Relaxed structures from a DFT study of interstitial Cl at the Frank partial of interstitial type in Si (Fd-3m)

They can include metastable forms and reference structures, such as a clean host or a free molecule. Learned potentials proposed many of the starting structures, and made any amorphous part.

The defect in the dipole's cell (ClSi624, net moment 1 μB), relaxed in r2SCAN:
625
Lattice="20.0514 -20.3168 -0.0005 20.2121 20.3168 -0.0013 0 0 15.3992" pbc="T T T"
Si 25.346 -12.418 0.017
Si 18.644 -9.755 0.018
Si 14.111 -9.149 0.004
Si 20.895 -9.011 0.038
Si 14.135 -6.759 0.043
Si 29.945 -6.778 0.045
Si 29.961 -4.45 0.026
Si 25.555 6.804 0.037
Si 18.803 9.02 0.037
Si 25.585 9.193 0.001
Si 21.051 9.772 0.016
Si 14.342 12.391 0.016
Si 25.357 -10.08 0.053
Si 27.642 -9.571 0.097
Si 27.644 -7.199 0.099
Si 20.924 -6.658 0.078
Si 23.207 -5.972 0.096
Si 16.37 -5.893 0.067
Si 23.251 -3.589 0.14
Si 16.385 -3.515 0.119
Si 25.542 -2.871 0.149
Si 11.804 -2.807 0.12
Si 18.662 -2.737 0.129
Si 21.033 2.752 0.128
Si 27.847 2.978 0.065
Si 23.305 3.539 0.115
Si 16.452 3.602 0.139
Si 23.327 5.919 0.065
Si 16.498 5.977 0.098
Si 9.778 6.546 0.129
Si 18.776 6.669 0.077
Si 12.046 7.116 0.114
Si 12.049 9.491 0.09
Si 14.327 10.046 0.055
Si 18.709 -0.366 0.193
Si 20.981 0.38 0.193
Si 14.168 2.888 0.166
Si 9.757 4.152 0.175
Si 25.515 -0.427 0.284
Si 14.178 0.47 0.28
Si 27.708 0.552 0.347
Si 11.918 -0.297 0.425
Si 8.298 -1.341 1.472
Si 31.472 1.424 1.451
Si 6.01 -1.138 1.596
Si 33.734 1.15 1.581
Cl 29.569 -1.834 1.698
Si 33.677 -1.116 1.674
Si 5.953 1.122 1.653
Si 3.843 1.95 1.738
Si 37.816 1.983 1.732
Si 22.081 18.348 1.731
Si 19.748 -19.148 1.75
Si 17.552 -15.992 1.837
Si 6.392 -4.766 1.84
Si 8.511 -3.634 1.842
Si 35.8 -1.939 1.752
Si 31.176 3.7 1.836
Si 33.3 4.81 1.837
Si 22.131 16.007 1.835
Si 19.933 19.157 1.75
Si 24.112 -16.068 1.869
Si 19.748 -15.206 1.854
Si 26.437 -13.266 1.943
Si 13.071 -13.183 1.868
Si 19.743 -12.876 1.898
Si 15.257 -12.217 1.888
Si 21.978 -12.157 1.919
Si 15.267 -9.86 1.926
Si 10.806 -9.555 1.892
Si 17.498 -9.013 1.947
Si 10.864 -7.183 1.888
Si 33.327 -4.736 1.895
Si 35.622 -4.246 1.865
Si 6.358 4.728 1.898
Si 28.83 7.237 1.887
Si 22.2 9.035 1.945
Si 28.891 9.608 1.892
Si 24.428 9.895 1.925
Si 17.709 12.152 1.917
Si 24.439 12.251 1.886
Si 19.943 12.883 1.896
Si 13.255 13.249 1.943
Si 26.624 13.226 1.866
Si 19.936 15.214 1.853
Si 28.74 -10.467 2.028
Si 21.997 -9.824 1.96
Si 24.273 -9.216 1.983
Si 31.019 -7.563 2.026
Si 24.287 -6.858 2.017
Si 17.519 -6.652 1.988
Si 26.573 -6.278 2.043
Si 12.98 -6.017 1.971
Si 19.782 -5.882 2.006
Si 12.974 -3.587 2.035
Si 19.814 -3.519 2.049
Si 19.881 3.531 2.049
Si 26.699 3.658 2.029
Si 19.918 5.895 2.006
Si 26.709 6.081 1.973
Si 13.113 6.191 2.045
Si 22.178 6.673 1.988
Si 15.39 6.82 2.02
Si 8.692 7.474 2.04
Si 15.415 9.184 1.983
Si 17.689 9.816 1.959
Si 10.965 10.389 2.026
Si 26.551 -3.859 2.075
Si 28.882 -3.875 2.06
Si 22.102 -2.787 2.067
Si 15.232 -2.732 2.05
Si 22.116 -0.411 2.127
Si 17.571 0.423 2.125
Si 17.596 2.798 2.067
Si 24.457 2.763 2.051
Si 10.792 3.147 2.135
Si 13.072 3.788 2.082
Si 15.308 -0.34 2.178
Si 24.374 0.367 2.181
Si 10.879 0.712 2.425
Si 28.773 0.124 2.506
Si 8.827 -0.072 3.333
Si 30.931 0.36 3.431
Si 5.032 -1.928 3.543
Si 34.665 1.955 3.548
Si 32.432 -1.524 3.598
Si 2.876 -1.161 3.646
Si 36.814 1.177 3.649
Si 7.153 1.59 3.573
Si 20.76 -18.345 3.679
Si 36.828 -1.138 3.663
Si 2.845 1.151 3.663
Si 18.915 18.355 3.678
Si 20.824 -16.003 3.775
Si 23.042 -15.271 3.797
Si 16.457 -15.22 3.767
Si 23.07 -12.959 3.841
Si 16.421 -12.897 3.81
Si 18.636 -12.098 3.827
Si 11.953 -10.212 3.818
Si 9.715 -6.532 3.803
Si 5.187 -4.216 3.756
Si 9.736 -4.146 3.789
Si 32.232 -3.849 3.803
Si 7.443 3.874 3.819
Si 29.965 4.204 3.801
Si 34.497 4.246 3.753
Si 29.98 6.588 3.804
Si 32.114 7.744 3.798
Si 27.744 10.26 3.818
Si 21.056 12.113 3.824
Si 27.796 12.62 3.796
Si 23.27 12.922 3.807
Si 16.617 12.957 3.838
Si 23.229 15.243 3.765
Si 16.639 15.272 3.794
Si 18.856 16.012 3.772
Si 25.351 -12.411 3.87
Si 25.364 -10.071 3.909
Si 18.642 -9.757 3.869
Si 14.112 -9.148 3.854
Si 20.892 -9.015 3.889
Si 14.136 -6.759 3.893
Si 20.919 -6.664 3.928
Si 23.2 -5.984 3.949
Si 16.37 -5.893 3.917
Si 23.327 5.918 3.918
Si 16.498 5.977 3.948
Si 18.776 6.669 3.928
Si 25.554 6.804 3.897
Si 18.803 9.02 3.887
Si 25.585 9.192 3.855
Si 21.051 9.772 3.867
Si 14.326 10.047 3.906
Si 14.34 12.391 3.868
Si 27.651 -9.557 3.953
Si 27.653 -7.18 3.978
Si 29.941 -6.692 4.003
Si 23.238 -3.606 3.988
Si 16.386 -3.515 3.967
Si 25.529 -2.904 4.034
Si 11.804 -2.807 3.97
Si 18.663 -2.737 3.978
Si 18.709 -0.366 4.042
Si 20.98 0.379 4.045
Si 21.032 2.751 3.978
Si 14.168 2.888 4.016
Si 27.871 2.912 3.981
Si 23.305 3.538 3.971
Si 16.452 3.602 3.989
Si 9.757 4.152 4.026
Si 9.778 6.546 3.981
Si 12.045 7.117 3.968
Si 12.048 9.492 3.953
Si 29.962 -4.329 4.087
Si 25.458 -0.478 4.144
Si 14.178 0.47 4.13
Si 11.918 -0.297 4.275
Si 27.646 0.391 4.443
Si 8.298 -1.34 5.321
Si 6.011 -1.138 5.445
Si 31.469 1.49 5.418
Si 33.704 -1.096 5.502
Si 5.953 1.123 5.503
Si 33.732 1.17 5.477
Si 19.748 -19.146 5.6
Si 35.817 -1.938 5.583
Si 3.844 1.951 5.588
Si 37.816 1.986 5.586
Si 22.08 18.35 5.579
Si 19.932 19.159 5.597
Si 24.113 -16.067 5.719
Si 17.553 -15.989 5.687
Si 19.749 -15.203 5.704
Si 13.079 -13.168 5.721
Si 19.747 -12.871 5.748
Si 15.263 -12.209 5.74
Si 10.806 -9.557 5.742
Si 10.865 -7.184 5.737
Si 6.392 -4.765 5.69
Si 33.318 -4.722 5.736
Si 35.616 -4.242 5.713
Si 8.511 -3.633 5.691
Si 31.191 3.759 5.723
Si 6.359 4.73 5.748
Si 33.32 4.831 5.696
Si 28.829 7.233 5.741
Si 28.892 9.605 5.742
Si 24.439 12.252 5.736
Si 19.942 12.884 5.744
Si 26.624 13.227 5.716
Si 19.935 15.216 5.701
Si 22.13 16.009 5.683
Si 26.439 -13.263 5.795
Si 21.983 -12.149 5.769
Si 15.269 -9.855 5.777
Si 22.005 -9.814 5.811
Si 24.283 -9.194 5.835
Si 17.499 -9.011 5.797
Si 17.518 -6.652 5.838
Si 12.98 -6.018 5.821
Si 26.712 6.07 5.826
Si 22.178 6.672 5.838
Si 22.201 9.035 5.795
Si 15.414 9.184 5.833
Si 17.688 9.817 5.808
Si 24.428 9.896 5.776
Si 17.708 12.153 5.766
Si 13.255 13.26 5.788
Si 28.742 -10.462 5.883
Si 31.023 -7.561 5.915
Si 24.305 -6.83 5.871
Si 26.587 -6.221 5.898
Si 19.781 -5.883 5.857
Si 26.618 -3.812 5.944
Si 12.974 -3.588 5.885
Si 19.812 -3.521 5.899
Si 22.098 -2.793 5.92
Si 15.232 -2.733 5.899
Si 24.456 2.746 5.901
Si 17.596 2.797 5.917
Si 19.882 3.53 5.9
Si 26.7 3.642 5.906
Si 13.072 3.788 5.932
Si 19.918 5.894 5.856
Si 13.113 6.191 5.897
Si 15.39 6.821 5.87
Si 8.693 7.478 5.892
Si 10.966 10.392 5.89
Si 28.89 -3.169 5.972
Si 22.103 -0.416 5.984
Si 15.308 -0.342 6.027
Si 24.358 0.347 6.048
Si 17.571 0.422 5.975
Si 10.792 3.147 5.986
Si 28.834 -0.711 6.294
Si 10.879 0.712 6.275
Si 8.827 -0.073 7.183
Si 30.87 0.122 7.189
Si 5.032 -1.927 7.392
Si 32.525 -1.567 7.433
Si 7.155 1.591 7.422
Si 34.687 1.962 7.421
Si 20.76 -18.343 7.53
Si 2.876 -1.16 7.495
Si 36.828 -1.14 7.508
Si 2.845 1.152 7.512
Si 36.829 1.175 7.509
Si 18.916 18.355 7.525
Si 20.826 -16.001 7.624
Si 23.044 -15.266 7.646
Si 16.465 -15.216 7.621
Si 5.186 -4.215 7.604
Si 9.736 -4.146 7.639
Si 34.508 4.25 7.613
Si 27.796 12.621 7.645
Si 23.228 15.246 7.613
Si 16.639 15.274 7.642
Si 18.856 16.012 7.621
Si 23.075 -12.953 7.691
Si 16.425 -12.894 7.661
Si 25.355 -12.401 7.719
Si 18.64 -12.095 7.678
Si 11.951 -10.213 7.67
Si 18.645 -9.755 7.719
Si 14.11 -9.15 7.705
Si 20.895 -9.012 7.739
Si 14.134 -6.76 7.743
Si 9.715 -6.532 7.652
Si 32.245 -3.86 7.663
Si 7.444 3.874 7.669
Si 29.945 4.21 7.662
Si 29.974 6.591 7.663
Si 25.556 6.8 7.746
Si 32.111 7.743 7.65
Si 18.803 9.02 7.735
Si 25.585 9.19 7.704
Si 21.05 9.773 7.715
Si 27.744 10.259 7.666
Si 21.056 12.114 7.672
Si 14.341 12.399 7.715
Si 23.268 12.926 7.654
Si 16.618 12.959 7.688
Si 25.372 -10.058 7.757
Si 27.658 -9.534 7.801
Si 27.657 -7.152 7.819
Si 20.921 -6.661 7.779
Si 29.921 -6.572 7.822
Si 23.2 -5.977 7.799
Si 16.369 -5.894 7.767
Si 23.241 -3.601 7.841
Si 16.384 -3.516 7.818
Si 11.804 -2.808 7.82
Si 18.661 -2.739 7.829
Si 21.032 2.749 7.829
Si 27.893 2.837 7.818
Si 23.307 3.532 7.82
Si 16.452 3.6 7.838
Si 23.328 5.914 7.766
Si 16.498 5.976 7.797
Si 9.779 6.547 7.831
Si 18.775 6.669 7.776
Si 12.046 7.118 7.821
Si 12.049 9.494 7.808
Si 14.326 10.052 7.754
Si 29.938 -4.167 7.869
Si 25.525 -2.891 7.874
Si 18.705 -0.368 7.896
Si 20.974 0.377 7.901
Si 14.169 2.883 7.864
Si 9.757 4.153 7.876
Si 25.516 -0.47 7.986
Si 14.178 0.467 7.979
Si 11.918 -0.299 8.124
Si 27.776 0.304 8.141
Si 8.295 -1.34 9.171
Si 31.386 1.373 9.188
Si 6.007 -1.138 9.296
Si 33.676 1.159 9.301
Si 35.839 -1.942 9.439
Si 33.731 -1.104 9.361
Si 5.955 1.123 9.351
Si 3.846 1.953 9.436
Si 37.828 1.985 9.442
Si 22.081 18.348 9.428
Si 19.933 19.158 9.446
Si 19.757 -19.147 9.454
Si 17.559 -15.989 9.538
Si 6.391 -4.763 9.538
Si 8.51 -3.633 9.54
Si 31.18 3.672 9.548
Si 33.299 4.8 9.544
Si 19.935 15.215 9.55
Si 22.13 16.008 9.533
Si 24.114 -16.065 9.568
Si 19.754 -15.201 9.555
Si 26.441 -13.259 9.643
Si 13.07 -13.19 9.57
Si 19.75 -12.87 9.598
Si 15.255 -12.22 9.589
Si 21.986 -12.147 9.619
Si 15.266 -9.863 9.626
Si 10.805 -9.556 9.593
Si 17.497 -9.014 9.647
Si 10.864 -7.183 9.588
Si 33.327 -4.73 9.591
Si 35.622 -4.243 9.565
Si 6.36 4.733 9.597
Si 28.824 7.238 9.593
Si 22.199 9.036 9.642
Si 28.889 9.609 9.593
Si 24.423 9.903 9.619
Si 17.712 12.152 9.613
Si 24.436 12.257 9.582
Si 19.945 12.884 9.593
Si 26.622 13.229 9.564
Si 13.255 13.259 9.638
Si 28.743 -10.454 9.728
Si 22.008 -9.811 9.66
Si 24.285 -9.189 9.684
Si 31.006 -7.505 9.729
Si 24.308 -6.825 9.72
Si 17.517 -6.653 9.688
Si 26.589 -6.208 9.745
Si 12.98 -6.018 9.672
Si 19.78 -5.883 9.707
Si 12.973 -3.588 9.735
Si 19.812 -3.52 9.749
Si 24.465 2.748 9.75
Si 19.879 3.531 9.747
Si 26.719 3.617 9.732
Si 19.916 5.895 9.704
Si 26.716 6.055 9.669
Si 13.117 6.18 9.74
Si 22.175 6.673 9.684
Si 15.391 6.82 9.717
Si 8.695 7.484 9.739
Si 15.417 9.184 9.679
Si 17.69 9.817 9.657
Si 10.959 10.428 9.723
Si 26.625 -3.798 9.785
Si 28.901 -3.148 9.837
Si 22.098 -2.79 9.769
Si 15.232 -2.734 9.751
Si 22.124 -0.414 9.827
Si 17.568 0.422 9.827
Si 17.594 2.797 9.766
Si 10.792 3.145 9.834
Si 13.074 3.78 9.779
Si 15.306 -0.342 9.879
Si 24.389 0.352 9.883
Si 28.815 -0.704 10.147
Si 10.879 0.711 10.124
Si 8.827 -0.074 11.033
Si 30.865 0.094 11.047
Si 5.029 -1.928 11.243
Si 34.655 1.947 11.248
Si 32.531 -1.58 11.28
Si 2.872 -1.162 11.347
Si 36.808 1.173 11.346
Si 7.154 1.589 11.272
Si 20.771 -18.344 11.379
Si 36.84 -1.141 11.363
Si 2.852 1.15 11.362
Si 18.925 18.354 11.378
Si 20.828 -16.002 11.475
Si 23.045 -15.266 11.496
Si 16.461 -15.222 11.468
Si 23.075 -12.953 11.54
Si 16.422 -12.899 11.509
Si 18.637 -12.097 11.526
Si 11.951 -10.215 11.518
Si 9.714 -6.53 11.502
Si 5.186 -4.216 11.455
Si 9.735 -4.145 11.489
Si 32.248 -3.87 11.516
Si 7.443 3.873 11.518
Si 29.952 4.191 11.491
Si 34.503 4.238 11.457
Si 29.979 6.579 11.502
Si 32.111 7.739 11.497
Si 25.581 9.2 11.543
Si 27.74 10.267 11.515
Si 21.056 12.113 11.523
Si 27.793 12.626 11.494
Si 23.269 12.924 11.506
Si 16.622 12.955 11.534
Si 23.228 15.244 11.464
Si 16.644 15.269 11.491
Si 18.859 16.011 11.471
Si 25.355 -12.401 11.568
Si 25.372 -10.058 11.605
Si 18.643 -9.756 11.568
Si 27.658 -9.535 11.648
Si 14.11 -9.151 11.554
Si 20.894 -9.012 11.588
Si 14.135 -6.761 11.593
Si 20.921 -6.661 11.628
Si 23.2 -5.976 11.647
Si 16.369 -5.894 11.617
Si 23.325 5.919 11.612
Si 16.498 5.977 11.647
Si 18.775 6.669 11.626
Si 25.548 6.814 11.575
Si 18.803 9.02 11.586
Si 12.053 9.479 11.624
Si 21.051 9.773 11.565
Si 14.328 10.046 11.6
Si 14.346 12.391 11.558
Si 27.657 -7.152 11.661
Si 29.922 -6.574 11.667
Si 29.938 -4.166 11.727
Si 23.242 -3.599 11.689
Si 16.385 -3.516 11.669
Si 25.526 -2.887 11.716
Si 11.804 -2.808 11.67
Si 18.662 -2.738 11.679
Si 18.71 -0.367 11.742
Si 20.983 0.379 11.741
Si 21.031 2.751 11.675
Si 27.889 2.845 11.669
Si 14.168 2.885 11.716
Si 23.302 3.537 11.66
Si 16.452 3.602 11.688
Si 9.756 4.151 11.724
Si 9.778 6.544 11.677
Si 12.048 7.108 11.654
Si 25.519 -0.464 11.837
Si 14.177 0.469 11.831
Si 11.917 -0.298 11.975
Si 27.773 0.317 11.999
Si 8.296 -1.341 13.021
Si 31.396 1.385 13.023
Si 6.009 -1.138 13.145
Si 33.682 1.148 13.15
Si 33.731 -1.118 13.212
Si 5.955 1.122 13.204
Si 19.754 -19.149 13.294
Si 35.84 -1.948 13.288
Si 3.846 1.95 13.289
Si 37.825 1.983 13.275
Si 22.077 18.348 13.284
Si 19.928 19.156 13.304
Si 24.113 -16.068 13.418
Si 17.555 -15.992 13.387
Si 19.75 -15.204 13.404
Si 13.07 -13.189 13.418
Si 19.747 -12.872 13.447
Si 15.255 -12.22 13.438
Si 10.806 -9.554 13.44
Si 10.864 -7.182 13.436
Si 6.391 -4.764 13.39
Si 33.332 -4.744 13.439
Si 35.626 -4.251 13.414
Si 8.51 -3.634 13.391
Si 31.183 3.68 13.389
Si 6.358 4.727 13.446
Si 33.302 4.801 13.389
Si 28.828 7.242 13.429
Si 28.89 9.612 13.436
Si 24.438 12.252 13.435
Si 19.943 12.883 13.445
Si 26.622 13.228 13.416
Si 19.937 15.215 13.401
Si 22.131 16.007 13.384
Si 26.437 -13.267 13.49
Si 21.983 -12.15 13.468
Si 15.266 -9.862 13.475
Si 22.005 -9.814 13.509
Si 24.281 -9.195 13.532
Si 17.497 -9.014 13.496
Si 31.034 -7.601 13.515
Si 17.518 -6.653 13.538
Si 12.98 -6.018 13.521
Si 26.685 3.682 13.536
Si 26.702 6.095 13.498
Si 22.177 6.673 13.535
Si 22.2 9.036 13.494
Si 15.415 9.184 13.53
Si 17.689 9.817 13.508
Si 24.427 9.896 13.471
Si 10.97 10.363 13.545
Si 17.71 12.152 13.465
Si 13.264 13.242 13.483
Si 28.74 -10.469 13.571
Si 24.305 -6.83 13.567
Si 26.587 -6.221 13.59
Si 19.781 -5.882 13.556
Si 26.62 -3.81 13.623
Si 12.973 -3.587 13.585
Si 19.814 -3.519 13.6
Si 22.101 -2.787 13.617
Si 15.232 -2.733 13.6
Si 17.596 2.798 13.616
Si 24.454 2.762 13.592
Si 19.882 3.531 13.597
Si 13.072 3.788 13.63
Si 19.917 5.895 13.555
Si 13.113 6.19 13.591
Si 15.39 6.821 13.568
Si 8.691 7.473 13.587
Si 28.89 -3.167 13.699
Si 22.119 -0.41 13.675
Si 15.308 -0.341 13.728
Si 17.572 0.423 13.674
Si 24.379 0.363 13.722
Si 10.792 3.146 13.684
Si 28.821 -0.668 14.027
Si 10.879 0.712 13.974
Si 8.827 -0.074 14.883
Si 30.888 0.116 14.88
Si 5.032 -1.928 15.093
Si 32.51 -1.597 15.119
Si 7.155 1.59 15.123
Si 34.684 1.954 15.077
Si 20.758 -18.347 15.228
Si 2.876 -1.162 15.196
Si 36.818 -1.144 15.223
Si 2.844 1.151 15.212
Si 36.827 1.171 15.188
Si 18.909 18.354 15.235
Si 20.823 -16.006 15.324
Si 23.04 -15.274 15.346
Si 16.459 -15.22 15.317
Si 5.186 -4.216 15.306
Si 9.736 -4.146 15.339
Si 29.958 4.223 15.329
Si 34.502 4.241 15.305
Si 29.978 6.599 15.346
Si 32.113 7.746 15.344
Si 27.795 12.621 15.345
Si 23.229 15.243 15.315
Si 16.644 15.27 15.344
Si 18.859 16.011 15.323
Si 23.066 -12.963 15.389
Si 16.422 -12.897 15.358
Si 18.637 -12.096 15.375
Si 11.952 -10.211 15.366
Si 9.714 -6.532 15.352
Si 32.238 -3.902 15.362
Si 7.443 3.874 15.368
Si 27.744 10.26 15.365
Si 21.056 12.113 15.374
Si 23.269 12.922 15.356
Si 16.619 12.955 15.388
